Relaxed surfaces of BePo (P63mc)

Miller indices refer to the conventional cell with roughly a = 4.1 Å, c = 6.8 Å. A slab's termination, or an adsorbate's site, needn't be the most stable one. Unless it was free, the lattice is the bulk crystal's, which may come from another functional.

A (10-10) slab (8 Be and 8 Po atoms), relaxed in r2SCAN:
16
Lattice="4.1365 0 0 0 6.8236 0 0 0 26.241" pbc="T T F"
Po 2.068 2.608 6.987
Be 2.068 0.324 7.747
Be 0 3.269 8.291
Po 0 5.905 8.33
Po 0 2.509 10.73
Be 0 6.789 10.759
Be 2.068 3.359 11.916
Po 2.068 5.913 11.932
Po 2.068 2.501 14.309
Be 2.068 6.771 14.325
Be 0 3.377 15.482
Po 0 5.921 15.511
Po 0 2.493 17.911
Be 0 6.681 17.95
Be 2.068 3.735 18.494
Po 2.068 6.02 19.254

A (11-20) slab (14 Be and 14 Po atoms), relaxed in r2SCAN:
28
Lattice="6.8236 0 0 0 7.1646 0 0 0 26.7095" pbc="T T F"
Po 5.955 2.315 7.006
Po 2.543 4.85 7.006
Be 3.636 2.763 7.687
Be 0.224 4.401 7.687
Po 2.509 1.169 9.217
Be 6.769 1.251 9.156
Be 3.357 5.913 9.156
Po 5.921 5.996 9.217
Be 3.369 2.382 11.295
Po 5.921 2.389 11.279
Po 2.509 4.775 11.279
Be 6.78 4.783 11.295
Po 2.507 1.187 13.355
Be 6.781 1.202 13.355
Be 3.369 5.963 13.355
Po 5.919 5.977 13.355
Be 3.369 2.382 15.415
Po 5.921 2.389 15.43
Po 2.509 4.775 15.43
Be 6.78 4.783 15.415
Po 2.509 1.169 17.493
Po 5.921 5.996 17.493
Be 6.769 1.251 17.553
Be 3.357 5.913 17.553
Be 3.636 2.763 19.023
Be 0.224 4.401 19.023
Po 5.955 2.315 19.703
Po 2.543 4.85 19.703

A (21-30) slab (16 Be and 16 Po atoms), relaxed in r2SCAN:
32
Lattice="6.8236 0 0 0 10.9441 0 0 0 24.2292" pbc="T T F"
Po 2.543 8.661 7.011
Po 5.946 6.166 7.485
Be 0.238 8.329 7.762
Be 3.625 6.736 8.068
Po 2.567 1.614 8.321
Be 3.259 10.197 8.91
Po 5.875 10.171 8.937
Be 0.274 1.375 9.05
Be 6.76 5.524 9.796
Po 2.499 5.437 9.858
Be 3.338 3.034 10.248
Po 5.909 3.151 10.294
Po 2.482 9.374 11.204
Be 6.753 9.381 11.234
Be 3.352 7.023 11.664
Po 5.907 7.03 11.674
Po 2.495 2.351 12.555
Be 6.764 2.357 12.565
Be 3.341 0 12.995
Po 5.894 0.006 13.025
Po 2.497 6.229 13.935
Be 6.749 6.346 13.981
Be 3.349 3.856 14.434
Po 5.911 3.943 14.371
Be 3.686 8.006 15.179
Be 6.67 10.127 15.319
Po 2.464 10.154 15.292
Po 5.979 7.767 15.908
Be 0.213 2.644 16.161
Be 3.65 1.051 16.467
Po 2.535 3.215 16.744
Po 5.955 0.72 17.219

A (20-21) slab (14 Be and 14 Po atoms), relaxed in r2SCAN with the first 10 atoms held:
28
Lattice="4.1365 0 0 2.0682 14.1095 0 0 0 26.716" pbc="T T F"
Po 4.136 1.253 11.263
Po 4.136 11.76 11.551
Be 4.136 5.386 12.347
Be 2.068 1.783 12.636
Po 4.136 7.853 12.995
Po 2.068 4.25 13.284
Be 4.136 11.986 14.08
Be 2.068 8.383 14.369
Po 2.068 0.344 14.727
Po 2.068 10.85 15.016
Po 2.068 2.328 7.682
Be 4.137 14.019 7.929
Po 2.069 12.633 8.061
Be 4.137 2.598 9.079
Po 2.068 8.848 9.443
Be 2.068 6.467 9.62
Po 4.137 5.128 9.822
Be 2.068 12.903 10.562
Be 4.136 9.29 10.822
Be 2.068 4.181 15.783
Be 4.136 1.042 15.982
Po 2.068 6.867 16.499
Po 4.137 3.347 16.954
Be 4.137 7.967 17.175
Be 2.068 11.051 17.513
Be 4.136 12.302 18.134
Po 2.068 13.646 18.263
Po 4.136 9.91 18.745
